Relaxed structures: amorphous Hf64Al31Ti5 oxide

A learned potential made each cell by melting and quenching, and DFT then relaxed it at 0 K.

A cell of the glass, with its volume free (Al10Hf22O63Ti2), relaxed in r2SCAN+rVV10:
97
Lattice="10.5079 0 0 0 10.5079 0 0 0 10.5079" pbc="T T T"
O 5.308 2.429 0.055
Hf 0.243 9.583 0.605
O 1.145 0.999 0.744
Hf 8.056 7.014 0.841
O 9.644 2.584 0.943
O 6.035 6.074 0.995
Hf 3.46 1.667 1.055
Hf 4.145 6.819 1.057
O 8.825 8.887 1.228
Hf 0.874 6.122 1.427
Al 8.69 3.943 1.577
O 6.958 3.672 1.825
O 1.208 8.142 1.797
O 4.297 0.274 2.113
O 2.849 5.573 2.068
O 9.205 5.649 2.053
O 4.265 3.231 2.345
O 4.364 8.014 2.537
O 0.81 4.124 2.614
O 7.256 7.717 2.611
O 10.436 10.136 2.701
Hf 10.486 1.806 2.752
O 2.13 1.896 2.987
Hf 8.299 9.521 3.043
Al 5.802 3.645 3.103
O 9.104 3.354 3.304
Hf 2.658 4.002 3.305
O 8.575 0.983 3.434
O 0.599 6.537 3.576
O 5.517 5.318 3.686
Al 6.841 6.442 3.678
Hf 4.565 9.64 3.691
Hf 0.799 8.526 3.822
Hf 9.883 5.008 4.057
O 2.297 9.782 4.132
O 6.577 10.067 4.112
O 6.1 2.532 4.395
O 8.246 5.937 4.616
O 9.241 8.567 4.598
Al 2.206 1.033 4.759
O 0.45 1.633 4.843
O 2.861 5.361 4.833
O 3.993 0.695 5.015
Hf 7.503 1.259 5.127
O 6.386 7.35 5.118
O 4.013 8.202 5.223
O 2.742 2.877 5.344
Hf 4.616 6.275 5.495
O 0.328 4.286 5.684
Ti 8.1 7.598 5.836
O 1.394 8.001 5.887
Hf 4.726 2.349 5.953
O 5.155 4.341 6.082
O 8.305 3.019 6.165
Al 2.868 9.106 6.197
Ti 2.087 4.366 6.343
O 8.945 0.676 6.478
O 1.949 0.092 6.62
Hf 10.246 2.41 6.592
O 6.13 1.116 6.719
O 9.196 6.651 7.025
O 7.402 8.731 7.091
Al 0.294 7.526 7.155
O 3.23 5.384 7.417
O 5.433 6.478 7.393
O 3.885 8.999 7.718
O 10.142 9.074 7.655
O 1.494 3.471 7.84
O 4.43 2.769 7.92
Al 7.85 3.191 7.876
Al 4.971 4.708 7.853
Al 0.899 10.253 8.006
O 0.851 6.183 8.151
Hf 8.342 10.311 8.247
O 0.245 1.347 8.288
O 9.482 3.693 8.349
O 6.622 4.259 8.465
Hf 5.907 8.075 8.485
O 7.576 1.73 8.794
Hf 5.497 1.302 8.907
Hf 9.507 5.695 8.987
O 6.439 9.982 9.055
Hf 2.349 4.997 9.273
O 7.489 7.195 9.401
Al 3.378 9.346 9.368
O 1.619 9.433 9.443
O 4.431 5.03 9.654
O 3.833 0.476 9.83
O 9.464 10.325 9.836
Hf 0.497 2.576 9.938
O 4.527 8.177 10.072
O 0.452 4.695 10.252
O 2.399 3.147 10.387
O 2.331 6.595 10.447
Hf 6.174 4.29 10.5
O 8.211 4.842 10.476
O 9.992 7.029 10.477

A cell of the glass, with its volume free (Al12Hf23O66Ti), relaxed in r2SCAN+rVV10:
102
Lattice="10.5908 0 0 0 10.5908 0 0 0 10.5908" pbc="T T T"
O 8.899 5.19 0.018
Hf 3.955 5.131 0.346
O 7.538 8.307 0.265
Hf 7.218 4.355 0.625
O 2.206 9.372 0.612
O 5.161 8.702 0.684
Ti 2.946 0.455 0.8
O 1.855 1.994 0.798
Hf 0.215 5.485 0.997
Al 6.62 9.642 1.002
O 2.263 4.546 1.108
O 1.629 7.02 1.079
O 9.773 9.395 1.07
O 7.537 2.423 1.184
O 5.165 3.883 1.426
O 4.395 6.188 2.23
Al 4.855 7.91 2.18
Al 1.768 8.398 2.238
Al 1.853 3.259 2.277
O 3.625 0.466 2.393
O 0.21 3.999 2.512
O 9.721 6.272 2.54
O 6.806 10.453 2.539
O 7.057 5.153 2.575
Al 9.816 9.704 2.774
O 3.395 8.398 3.017
Hf 7.51 1.763 3.076
Al 5.518 4.336 3.111
O 9.333 0.756 3.159
O 6.262 8.014 3.214
O 0.972 9.702 3.173
O 1.554 1.864 3.345
Hf 7.991 6.732 3.479
O 1.353 7.058 3.586
O 2.473 4.411 3.668
O 8.622 8.72 3.709
O 5.895 2.722 3.876
Hf 3.236 6.519 3.965
Hf 0.374 5.35 4.106
Hf 2.648 0.319 4.237
O 8.623 3.064 4.188
Al 6.887 9.49 4.166
Hf 10.421 1.946 4.358
O 4.775 5.026 4.614
O 7.204 0.651 4.941
O 3.591 2.017 4.948
O 9.258 5.847 5.041
O 4.754 10.349 4.964
O 7.008 6.431 5.24
O 0.262 3.69 5.331
O 4.341 7.456 5.436
Hf 3.135 3.874 5.607
Hf 5.481 1.659 5.704
O 2.041 5.782 5.674
O 2.358 9.414 5.663
O 1.048 1.029 5.751
Al 5.424 6.163 5.949
O 6.971 8.98 5.992
Hf 8.747 3.924 6.134
O 9.335 1.691 6.339
O 9.522 9.206 6.315
O 6.815 3.538 6.485
Hf 4.201 9.163 6.537
Hf 8.321 7.311 6.647
Hf 8.157 0.035 6.758
Hf 0.79 8.798 6.877
O 4.086 5.279 7.001
Al 0.519 2.243 7.1
O 4.59 2.94 7.053
O 2.052 3.252 7.133
O 10.448 7.016 7.161
Al 2.61 6.19 7.327
O 4.021 0.504 7.447
O 8.441 5.432 7.543
O 6.082 6.413 7.624
O 2.692 7.944 7.642
O 6.519 0.94 7.677
O 10.017 3.551 7.746
Hf 5.798 4.35 8.137
Hf 3.235 2.18 8.427
O 5.213 9.034 8.391
O 7.963 7.944 8.508
O 1.241 1.61 8.7
Hf 10.148 5.38 8.688
O 1.651 5.861 8.73
O 8.773 10.543 8.725
Al 5.328 0.152 8.848
O 0.675 9.178 8.806
O 7.081 3.308 9.345
O 4.126 3.774 9.37
Hf 6.071 7.56 9.489
Hf 7.953 1.549 9.798
Hf 1.934 7.752 9.768
O 4.024 0.873 9.918
O 3.862 6.915 9.906
Hf 9.341 8.836 9.854
O 10.435 7.061 10.007
O 0.405 4.074 10.085
O 6.027 5.575 10.086
Al 0.572 2.341 10.179
O 6.517 0.218 10.272
O 9.68 1.644 10.581

A cell of the glass, with its volume free (Al10Hf22O63Ti2), relaxed in r2SCAN+rVV10:
97
Lattice="10.542 0 0 0 10.542 0 0 0 10.542" pbc="T T T"
Hf 2.425 6.955 0.118
Hf 5.739 6.765 0.249
O 5.338 2.773 0.259
Ti 6.254 0.77 0.433
O 1.625 5.119 0.373
O 4.081 5.43 0.37
Al 9.429 7.054 0.445
O 0.525 7.604 0.57
O 2.737 2.233 0.894
O 1.981 9.526 0.872
O 4.57 0.06 0.953
O 10.03 0.415 0.951
Al 9.098 1.811 1.036
O 9.717 3.488 1.029
Al 5.861 4.158 1.378
O 8.272 6.545 1.608
O 6.182 8.321 1.586
O 3.109 7.332 1.966
O 6.965 0.33 2.076
O 5.873 5.855 2.088
Al 3.442 2.368 2.489
O 7.092 3.646 2.589
Al 8.88 3.759 2.624
Al 2.001 8.704 2.554
O 4.472 3.823 2.663
Ti 7.452 7.523 2.802
Hf 5.255 9.698 2.786
O 8.987 1.961 2.873
Hf 4.085 5.937 3.159
O 8.819 8.856 3.172
O 0.946 7.387 3.336
O 3.401 9.515 3.347
O 4.692 1.347 3.374
O 9.615 5.133 3.368
O 2.198 2.107 3.657
O 1.111 9.899 3.708
Hf 8.257 0.286 3.765
O 5.061 7.596 3.866
Al 0.72 5.634 4.154
Hf 5.857 3.029 4.273
O 2.493 5.355 4.315
O 7.611 6.697 4.439
O 6.625 9.484 4.351
Hf 2.701 0.484 4.53
Hf 10.383 8.622 4.546
O 5.125 5.178 4.861
O 6.907 1.291 5.03
O 0.104 4.174 5.223
O 9.52 10.409 5.295
O 7.644 3.547 5.366
Hf 8.771 5.22 5.407
O 10.313 6.712 5.387
Hf 5.882 6.996 5.641
O 4.462 0.155 5.858
O 4.751 2.973 5.902
Al 6.154 10.189 5.945
O 2.009 0.64 6.414
Hf 3.53 4.779 6.372
O 0.678 8.773 6.477
O 4.059 6.842 6.635
O 2.455 3.039 6.652
O 7.147 5.833 6.722
Hf 7.697 2.096 6.92
O 1.665 5.458 7.037
O 5.901 8.622 6.973
O 7.426 0.061 7.137
O 9.78 1.994 7.074
Hf 0.605 3.61 7.066
Hf 0.211 0.143 7.158
Hf 3.942 1.626 7.265
O 9.649 5.129 7.328
Hf 0.382 6.969 7.384
O 9.018 7.485 7.87
Hf 3.901 8.345 8.033
O 5.912 2.058 8.115
O 7.841 3.602 8.323
O 3.985 4.516 8.322
Hf 7.987 5.636 8.536
O 3.88 10.252 8.512
Hf 7.751 9.03 8.554
O 9.506 10.053 8.582
O 1.966 7.667 8.676
O 3.231 2.04 9.045
O 1.272 0.123 9.061
O 0.987 3.523 9.137
O 6.818 7.212 9.183
Al 6.583 3.104 9.493
O 6.585 10.079 9.798
O 9.604 5.686 9.895
O 4.236 7.79 9.877
Hf 3.069 3.804 9.963
Hf 2.939 0.459 10.263
O 6.679 4.838 10.274
Hf 0.065 9.588 10.323
Al 0.117 4.366 10.39
O 8.809 8.542 10.366
O 7.706 1.985 10.505

A cell of the glass, with its volume free (Al12Hf22O66Ti2), relaxed in r2SCAN+rVV10:
102
Lattice="10.5836 0 0 0 10.5836 0 0 0 10.5836" pbc="T T T"
Hf 0.262 0.844 0.211
Hf 1.876 8.233 0.338
O 1.224 4.119 0.424
O 6.942 2.637 0.478
O 4.854 10.189 0.614
O 8.076 7.88 0.7
O 4.518 1.982 0.846
Hf 6.22 8.773 1.005
O 2.854 6.677 1.077
Ti 5.357 3.566 1.211
O 1.796 1.776 1.349
O 3.848 4.569 1.341
O 9.084 4.974 1.275
O 9.921 2.439 1.543
O 0.278 7.528 1.567
Hf 3.352 0.573 1.726
O 6.649 5.176 1.732
Hf 9.423 8.911 1.85
Al 0.989 3.255 1.973
O 2.818 9.139 2.021
O 10.563 10.57 2.047
Hf 8.043 3.224 2.24
O 5.43 7.483 2.354
O 7.451 9.527 2.543
Al 3 5.51 2.594
Hf 9.987 5.905 2.738
O 1.257 5.002 2.775
O 5.909 3.017 2.895
Al 3.913 8.208 3.068
Al 6.255 6.126 3.277
O 8.879 7.439 3.256
O 3.567 1.334 3.604
O 8.287 1.79 3.605
Hf 10.127 1.121 3.685
O 0.765 2.737 3.723
O 8.547 4.517 3.742
O 3.237 4.085 3.772
O 3.445 6.723 3.839
O 4.649 9.409 4.037
Ti 7.809 8.863 4.25
O 9.476 9.737 4.166
O 5.429 5.105 4.495
Hf 4.769 3.026 4.618
O 6.761 7.288 4.676
O 1.068 0.229 4.842
O 10.425 5.499 4.781
Al 2.562 1.04 5.043
Hf 1.588 4.239 4.98
Al 9.061 4.277 5.5
Al 4.297 6.209 5.521
O 0.988 8.021 5.501
O 5.662 1.304 5.59
O 7.131 9.918 5.58
O 2.75 2.668 5.763
Al 10.289 6.894 5.768
Hf 5.045 9.856 5.875
O 9.712 1.195 6.031
O 8.943 7.981 5.955
O 7.793 3.131 6.096
O 2.684 5.573 6.083
Hf 10.471 9.667 6.124
O 3.288 0.073 6.294
O 0.001 3.56 6.326
Al 7.359 7.024 6.397
O 3.982 7.858 6.389
Hf 7.58 1.177 6.49
O 8.224 5.484 6.554
O 4.878 3.602 6.681
O 5.743 6.13 6.892
Al 0.121 2.067 7.305
O 0.336 6.307 7.257
Hf 6.623 4.265 7.42
Hf 2.137 7.291 7.406
O 8.968 10.204 7.617
O 6.967 8.167 7.705
O 1.223 9.245 7.657
O 1.713 1.45 7.773
Hf 3.307 2.945 7.898
O 4.941 9.692 7.998
O 6.812 1.873 8.211
Hf 2.912 10.34 8.345
Hf 5.057 7.634 8.378
O 3.573 6.181 8.498
O 1.726 4.058 8.591
Al 10.305 6.232 8.837
O 4.08 1.353 8.858
Hf 8.318 9.067 9.047
O 8.91 7.16 9.124
O 10.285 2.09 9.151
O 3.138 8.444 9.18
O 6.793 4.848 9.259
O 9.551 4.785 9.371
O 4.253 3.825 9.485
O 1.228 6.777 9.547
Al 0.276 3.702 9.606
Hf 5.849 1.208 9.939
Hf 2.875 5.144 10.107
O 7.103 10.199 10.143
O 5.957 7.35 10.151
O 9.879 9.662 10.412
O 1.97 10.382 10.386
Hf 7.842 5.901 10.492

A cell of the glass, with its volume free (Al10Hf23O65Ti2), relaxed in r2SCAN+rVV10:
100
Lattice="10.6485 0 0 0 10.6485 0 0 0 10.6485" pbc="T T T"
Hf 7.928 2.731 0.146
O 0.084 9.064 0.059
Al 5.096 2.11 0.231
O 2.843 7.076 0.229
Hf 0.83 7.281 0.214
Hf 8.992 9.976 0.206
O 1.709 3.788 0.304
O 5.353 6.399 0.353
O 7.521 4.894 0.621
Hf 5.976 8.384 0.957
O 3.882 1.334 1.32
O 0.909 1.671 1.277
Al 9.157 5.139 1.351
O 6.037 3.019 1.609
O 9.408 3.441 1.686
O 8.089 8.725 1.8
O 3.652 4.395 1.909
O 4.037 8.828 1.939
O 6.04 10.208 1.905
Hf 2.56 2.78 1.974
Hf 5.457 5.108 2.046
Al 3.096 7.345 1.977
O 9.443 0.13 2.151
O 1.315 7.191 2.205
O 6.461 6.922 2.438
O 9.541 6.135 2.721
Hf 10.184 1.916 2.755
Hf 4.177 10.621 2.911
O 7.874 1.844 3.09
O 4.078 6.473 3.129
Hf 7.629 10.43 3.072
Hf 8.086 7.309 3.442
O 2.291 0.135 3.515
Ti 6.209 2.462 3.631
O 1.445 3.002 3.595
O 4.185 2.364 3.737
O 6.395 4.392 3.796
Al 0.54 7.247 3.832
O 5.914 0.543 4.168
O 9.827 8.364 4.163
O 7.278 8.936 4.369
O 2.033 8.06 4.46
O 10.111 1.671 4.741
O 4.117 9.438 4.875
Hf 3.788 7.108 5.017
Hf 2.902 3.092 5.173
O 7.88 6.14 5.196
O 0.404 6.194 5.271
Al 7.273 4.414 5.403
O 3.158 5.159 5.418
Hf 2.136 9.967 5.351
O 6.77 2.646 5.504
O 5.599 7.558 5.692
Al 9.415 9.011 5.776
Hf 5.951 9.738 5.785
O 9.042 4.154 5.898
O 2.261 1.291 5.981
O 8.352 10.398 6
Ti 10.313 2.787 6.096
Al 9.544 5.954 6.145
O 1.236 3.717 6.291
O 0.341 9.566 6.377
O 8.943 7.607 6.755
O 4.072 2.877 6.907
O 6.4 4.742 6.934
Hf 1.744 5.626 6.915
O 2.97 7.282 6.905
O 5.065 0.455 7.05
Hf 6.928 6.99 7.112
Hf 6.005 2.614 7.375
Al 8.792 0.519 7.526
O 2.646 9.837 7.495
O 10.026 1.787 7.558
O 6.556 8.967 7.575
O 10.457 5.588 7.71
Hf 3.068 1.191 7.906
O 7.267 1.11 8.048
O 5.309 6.631 8.383
Hf 0.744 9.561 8.422
O 2.099 2.837 8.712
O 2.743 5.494 8.703
O 7.9 6.025 8.745
O 9.413 9.978 8.681
Hf 3.554 7.5 8.93
O 1.392 7.743 8.935
Hf 5.976 10.414 9.015
Al 9.446 5.261 9.086
O 1.42 0.571 9.249
O 6.881 3.359 9.156
O 4.581 1.327 9.294
O 9.567 3.613 9.633
Hf 6.175 5.226 9.557
Al 2.901 4.079 9.68
O 4.681 8.975 9.825
Hf 0.513 2.289 9.997
O 4.589 3.808 10.108
O 7.222 9.202 10.174
O 9.33 1.283 10.473
O 6.65 1.147 10.63
O 10.004 5.968 10.639

A cell of the glass, with its volume free (Al12Hf23O66Ti), relaxed in r2SCAN+rVV10:
102
Lattice="10.581 0 0 0 10.581 0 0 0 10.581" pbc="T T T"
Hf 0.451 0.931 0.111
O 3.147 1.83 0.051
O 6.999 3.009 0.138
O 9.405 10.271 0.209
O 5.327 0.843 0.347
Hf 7.785 1.067 0.282
O 9.451 4.884 0.401
Hf 2.216 3.809 0.499
O 4.325 3.883 0.604
Hf 10.289 6.644 0.603
O 2.022 10.069 0.58
O 8.397 7.461 0.812
Al 3.668 0.36 1.023
O 0.794 2.646 0.993
O 7.141 9.819 0.986
O 1.427 5.574 1.1
O 4.355 9.147 1.136
O 6.365 5.167 1.43
O 4.103 6.289 1.43
Al 8.743 9.133 1.441
Al 7.257 3.46 1.932
O 2.299 7.822 1.971
O 10.389 8.535 2.027
O 0.189 0.493 2.178
O 8.222 1.857 2.216
Al 4.734 4.606 2.382
O 3.119 0.689 2.645
Hf 1.587 9.654 2.579
O 6.419 7.949 2.675
O 5.732 3.111 2.844
Al 7.031 6.182 2.83
Hf 4.4 7.743 2.821
O 2.989 4.248 2.921
O 8.095 4.662 2.942
O 10.256 6.309 2.952
Hf 1.739 6.026 3.11
O 8.514 9.632 3.283
Hf 9.735 1.13 3.706
O 5.466 5.764 3.694
O 3.246 9.286 3.838
O 5.698 0.395 4.137
Hf 9.833 8.13 4.114
O 1.056 1.794 4.23
O 8.109 6.85 4.218
Hf 6.713 9.243 4.248
Al 3.844 0.369 4.306
Hf 9.449 4.926 4.346
O 3.279 6.641 4.295
O 1.212 7.91 4.345
Al 5.691 2.241 4.362
O 0.919 4.751 4.495
O 9.328 2.937 4.555
Hf 2.27 3.185 4.688
O 3.979 2.097 4.776
O 10.485 10.053 4.839
O 5.107 8.148 4.862
Al 4.827 6.317 5.394
O 6.648 2.975 5.6
Hf 2.83 8.312 5.645
O 8.204 0.742 6.006
Al 7.947 6.798 6.046
O 7.508 8.673 5.99
O 4.342 4.662 6.099
O 8.438 4.932 6.119
O 9.699 7.315 6.11
O 3.519 10.334 6.063
O 6.329 6.248 6.442
Hf 8.752 2.67 6.503
Al 0.163 10.436 6.565
O 2.09 3.408 6.697
O 10.567 1.583 6.771
O 3.762 7.005 6.787
Hf 6.184 4.315 7.047
O 1.502 9.238 7.074
O 1.367 6.249 7.319
Hf 7.848 10.002 7.517
Hf 2.976 5.144 7.667
O 9.737 9.593 7.769
Al 0.952 2.754 7.912
Hf 0.17 7.624 7.94
Hf 3.058 0.108 8.009
O 7.442 3.019 8.013
O 9.984 3.669 7.97
O 4.403 1.493 8.317
O 1.433 1.108 8.748
O 4.872 4.104 8.663
O 7.245 8.481 8.714
O 6.944 0.368 9.053
O 1.897 3.896 9.123
O 9.392 6.803 9.139
O 7.133 5.432 9.168
O 3.857 9.283 9.184
Hf 8.662 3.894 9.485
O 3.497 6.209 9.456
Al 7.68 7.084 9.717
O 9.364 2.006 9.948
Ti 4.774 2.34 9.889
O 1.081 7.717 9.883
Hf 5.849 9.392 10.101
Hf 5.297 5.479 10.244
O 5.897 7.394 10.359
Hf 2.968 7.822 10.577
